Relaxed surfaces of KBa3Hf2Nb2O12 (R-3m)

Miller indices refer to the conventional cell with roughly a = 5.8 Å, c = 28.4 Å. A slab's termination, or an adsorbate's site, needn't be the most stable one. Unless it was free, the lattice is the bulk crystal's, which may come from another functional.

A (10-14) slab (18 Ba, 12 Hf, 6 K, 12 Nb and 72 O atoms), relaxed in r2SCAN+rVV10 with the first 40 atoms held:
120
Lattice="5.8104 0 0 0 23.1989 0 0 0 26.1441" pbc="T T F"
O 0 8.735 12.005
Ba 2.905 8.764 12.046
O 0 20.335 12.005
Ba 2.905 20.364 12.046
K 0 0.043 12.062
O 2.905 0.043 12.062
O 0 2.95 12.118
Ba 2.905 2.92 12.077
Ba 0 5.842 12.062
O 2.905 5.842 12.062
K 0 11.642 12.062
O 2.905 11.642 12.062
O 0 14.549 12.118
Ba 2.905 14.52 12.077
Ba 0 17.442 12.062
O 2.905 17.442 12.062
Nb 2.905 0.084 14.088
O 1.453 1.498 14.114
O 4.358 1.498 14.114
Nb 0 2.912 14.139
O 1.409 4.361 14.109
O 4.401 4.361 14.109
Hf 2.905 5.815 14.137
O 1.453 7.298 14.114
O 4.358 7.298 14.114
Hf 0 8.781 14.091
O 1.496 10.234 14.119
O 4.314 10.234 14.119
Nb 2.905 11.683 14.088
O 1.453 13.097 14.114
O 4.358 13.097 14.114
Nb 0 14.512 14.139
O 1.409 15.961 14.109
O 4.401 15.961 14.109
Hf 2.905 17.414 14.137
O 1.453 18.897 14.114
O 4.358 18.897 14.114
Hf 0 20.38 14.091
O 1.496 21.834 14.119
O 4.314 21.834 14.119
O 2.905 5.713 7.918
O 2.905 17.313 7.918
O 0 2.886 7.952
Ba 0 5.825 8.038
K 2.905 8.738 8.001
O 0 8.812 8.035
O 0 14.485 7.952
Ba 0 17.424 8.038
K 2.905 20.337 8.001
O 0 20.412 8.035
Ba 0 0.053 8.099
O 2.905 0.076 8.059
Ba 2.905 2.967 8.057
Ba 0 11.653 8.099
O 2.905 11.675 8.059
Ba 2.905 14.566 8.057
Hf 2.905 5.877 9.926
Nb 0 8.776 9.918
Hf 2.905 17.476 9.926
Nb 0 20.375 9.918
Nb 2.905 0 9.973
O 1.495 1.458 10.002
O 4.315 1.458 10.002
Hf 0 2.907 10.001
O 1.446 4.387 9.999
O 4.364 4.387 9.999
O 1.4 7.313 9.984
O 4.41 7.313 9.984
O 1.452 10.202 10.013
O 4.359 10.202 10.013
Nb 2.905 11.599 9.973
O 1.495 13.057 10.002
O 4.315 13.057 10.002
Hf 0 14.507 10.001
O 1.446 15.987 9.999
O 4.364 15.987 9.999
O 1.4 18.912 9.984
O 4.41 18.912 9.984
O 1.452 21.801 10.013
O 4.359 21.801 10.013
Ba 0 0.086 16.194
O 2.905 0.067 16.17
K 2.905 2.943 16.195
O 0 2.963 16.187
Ba 0 5.809 16.23
O 2.905 5.841 16.233
O 0 8.749 16.214
Ba 2.905 8.756 16.249
Ba 0 11.686 16.194
O 2.905 11.666 16.17
K 2.905 14.543 16.195
O 0 14.563 16.187
Ba 0 17.408 16.23
O 2.905 17.441 16.233
O 0 20.349 16.214
Ba 2.905 20.355 16.249
Hf 2.905 0.097 18.131
Nb 0 2.931 18.108
Nb 2.905 5.786 18.132
Hf 2.905 11.697 18.131
Nb 0 14.531 18.108
Nb 2.905 17.385 18.132
O 1.41 1.559 18.233
O 4.4 1.559 18.233
O 1.456 4.445 18.229
O 4.354 4.445 18.229
O 1.494 7.251 18.224
O 4.316 7.251 18.224
Hf 0 8.757 18.172
O 1.454 10.215 18.215
O 4.357 10.215 18.215
O 1.41 13.159 18.233
O 4.4 13.159 18.233
O 1.456 16.044 18.229
O 4.354 16.044 18.229
O 1.494 18.851 18.224
O 4.316 18.851 18.224
Hf 0 20.356 18.172
O 1.454 21.815 18.215
O 4.357 21.815 18.215

A (10-14) slab (18 Ba, 12 Hf, 6 K, 12 Nb and 72 O atoms, net moment 0.7 μB), relaxed in r2SCAN+rVV10 with the first 56 atoms held:
120
Lattice="5.8104 0 0 0 23.1989 0 0 0 28.1144" pbc="T T F"
O 2.905 0.004 11.948
O 2.905 11.603 11.948
Ba 0 0.033 11.989
O 0 2.911 12.005
K 2.905 2.911 12.005
Ba 0 5.788 12.021
O 0 8.71 12.005
Ba 2.905 8.71 12.005
Ba 0 11.632 11.989
O 0 14.51 12.005
K 2.905 14.51 12.005
Ba 0 17.388 12.021
O 0 20.31 12.005
Ba 2.905 20.31 12.005
O 2.905 5.817 12.062
O 2.905 17.417 12.062
Hf 2.905 0.049 14.034
Nb 0 2.952 14.032
Hf 2.905 11.648 14.034
Nb 0 14.551 14.032
O 1.409 1.503 14.062
O 4.401 1.503 14.062
O 1.453 4.366 14.057
O 4.358 4.366 14.057
Nb 2.905 5.78 14.083
O 1.496 7.229 14.052
O 4.314 7.229 14.052
Hf 0 8.683 14.081
O 1.453 10.166 14.057
O 4.358 10.166 14.057
O 1.409 13.102 14.062
O 4.401 13.102 14.062
O 1.453 15.965 14.057
O 4.358 15.965 14.057
Nb 2.905 17.379 14.083
O 1.496 18.828 14.052
O 4.314 18.828 14.052
Hf 0 20.282 14.081
O 1.453 21.765 14.057
O 4.358 21.765 14.057
Ba 0 0.021 16.11
O 2.905 0.021 16.11
O 0 2.914 16.053
Ba 2.905 2.943 16.094
K 0 5.821 16.11
O 2.905 5.821 16.11
Ba 2.905 8.699 16.125
Ba 0 11.621 16.11
O 2.905 11.621 16.11
O 0 14.514 16.053
Ba 2.905 14.543 16.094
K 0 17.421 16.11
O 2.905 17.421 16.11
Ba 2.905 20.298 16.125
O 0 8.728 16.166
O 0 20.327 16.166
O 2.905 17.029 7.9
K 0 0.087 7.99
O 2.905 0.259 8.007
O 0 2.748 8.016
O 0 14.656 8.014
Ba 0 17.215 8.014
Ba 2.905 2.813 8.078
Ba 2.905 14.461 8.088
Nb 2.905 -0.001 9.842
Hf 2.905 17.39 9.847
Nb 0 2.905 9.864
O 1.481 4.332 9.874
O 4.329 4.332 9.874
O 1.464 10.16 9.913
O 4.346 10.16 9.913
Nb 0 14.388 9.914
O 1.384 18.834 9.851
O 4.426 18.834 9.851
O 1.442 21.79 9.932
O 4.368 21.79 9.932
O 1.456 1.47 10.005
O 4.355 1.47 10.005
O 1.455 7.256 9.986
O 4.356 7.256 9.986
Hf 0 8.664 10.031
Nb 2.905 11.476 9.986
O 1.455 13.049 9.958
O 4.356 13.049 9.958
O 1.401 15.914 10.002
O 4.41 15.914 10.002
Hf 2.905 5.805 10.117
Hf 0 20.328 10.066
Hf 0 2.949 18.004
Hf 2.905 0.081 18.058
O 1.451 1.493 18.126
O 4.359 1.493 18.126
O 1.436 7.296 18.131
O 4.375 7.296 18.131
Nb 0 8.79 18.109
Hf 2.905 11.586 18.069
O 1.509 15.999 18.125
O 4.301 15.999 18.125
O 1.473 18.877 18.133
O 4.338 18.877 18.133
O 1.413 4.437 18.231
O 4.397 4.437 18.231
O 1.421 10.163 18.185
O 4.39 10.163 18.185
Nb 2.905 17.488 18.166
O 1.471 21.759 18.195
O 4.34 21.759 18.195
Nb 2.905 5.879 18.284
O 1.529 13.088 18.27
O 4.281 13.088 18.27
Hf 0 14.51 18.271
Nb 0 20.403 18.296
Ba 0 5.971 19.982
Ba 0 17.46 20.047
O 2.905 5.916 20.11
Ba 2.905 14.704 20.107
O 2.905 17.357 20.097
O 0 20.122 20.107
K 2.905 20.229 20.138
O 0 14.851 20.215

A (10-11) slab (18 Ba, 12 Hf, 6 K, 12 Nb and 72 O atoms), relaxed in r2SCAN+rVV10 with the first 52 atoms held:
120
Lattice="5.8104 0 0 0 19.2195 0 0 0 30.6794" pbc="T T F"
Hf 0 7.034 12.224
Hf 2.905 16.644 12.224
Ba 0 3.474 12.855
O 2.905 3.482 12.904
O 1.496 8.336 12.87
O 4.314 8.336 12.87
O 0 13.092 12.904
Ba 2.905 13.083 12.855
O 1.409 17.946 12.87
O 4.401 17.946 12.87
Nb 0 0.05 13.462
Nb 2.905 9.659 13.462
O 1.453 1.317 14.089
O 4.358 1.317 14.089
O 0 6.122 14.089
Ba 2.905 6.122 14.089
O 1.453 10.927 14.089
O 4.358 10.927 14.089
Ba 0 15.732 14.089
O 2.905 15.732 14.089
Nb 2.905 2.585 14.716
Nb 0 12.195 14.716
O 1.496 3.908 15.307
O 4.314 3.908 15.307
Ba 0 8.771 15.323
O 2.905 8.762 15.273
O 1.409 13.518 15.307
O 4.401 13.518 15.307
O 0 18.372 15.273
Ba 2.905 18.381 15.323
Hf 0 5.211 15.954
Hf 2.905 14.82 15.954
K 0 1.757 16.566
O 2.905 1.757 16.566
O 1.453 6.561 16.566
O 4.358 6.561 16.566
O 0 11.366 16.566
K 2.905 11.366 16.566
O 1.453 16.171 16.566
O 4.358 16.171 16.566
Hf 2.905 7.912 17.178
Hf 0 17.522 17.178
Ba 2.905 4.352 17.809
O 1.409 9.215 17.825
O 4.401 9.215 17.825
Ba 0 13.962 17.809
O 1.496 18.824 17.825
O 4.314 18.824 17.825
O 0 4.361 17.859
O 2.905 13.97 17.859
Nb 2.905 0.928 18.416
Nb 0 10.538 18.416
O 2.891 17.316 7.417
O 0.001 7.735 7.55
Ba 2.907 2.828 7.975
O 2.898 12.414 8.03
O 5.805 2.874 8.067
Nb 2.903 18.555 8.698
Nb 0.001 9.054 8.756
Ba 2.826 14.9 8.766
O 1.435 0.506 8.903
O 4.379 0.497 8.902
Ba 0 5.352 9.007
O 2.906 5.108 9.062
O 1.574 9.998 9.056
O 4.241 10 9.055
O 0.07 15.088 9.223
Nb 2.906 11.573 9.584
Nb 5.81 1.837 9.693
O 0 7.949 10.299
O 2.897 17.516 10.276
O 1.438 3.021 10.386
O 4.366 3.015 10.386
O 1.529 12.639 10.414
O 4.289 12.639 10.406
Ba 5.807 17.448 10.447
Ba 2.906 7.967 10.466
Hf 5.808 14.012 10.852
Hf 2.905 4.376 10.962
O 0 0.859 11.531
O 1.443 5.745 11.534
O 4.369 5.743 11.533
O 1.456 15.328 11.626
O 4.36 15.339 11.596
K 2.904 0.961 11.725
O 2.907 10.41 11.657
K 0.001 10.635 11.705
Ba 0 6.94 18.998
Ba 2.905 16.544 18.958
O 1.47 2.162 19.051
O 4.343 2.162 19.051
O 2.906 7.006 19.073
O 1.457 11.797 19.063
O 4.352 11.798 19.063
O 5.809 16.67 19.136
Nb 2.905 13.012 19.696
Nb 5.809 3.482 19.825
Ba 0.001 0.156 20.233
O 1.447 4.788 20.29
O 4.361 4.785 20.288
O 5.809 9.576 20.285
Ba 2.906 9.708 20.336
O 1.493 14.437 20.315
O 4.316 14.436 20.316
O 2.907 19.122 20.252
Hf 2.905 6.144 20.823
Hf -0.001 15.721 20.901
O 0.001 2.484 21.341
O 2.903 12.296 21.449
O 1.577 7.448 21.6
O 4.241 7.437 21.604
K 5.81 12.042 21.673
O 1.42 16.868 21.839
O 4.391 16.866 21.844
K 2.905 2.526 21.863
Hf 0 8.56 22.012
Hf 2.906 18.185 22.005
Ba 2.905 14.567 22.666
O 2.902 0.324 23.227
O 5.807 9.971 23.195
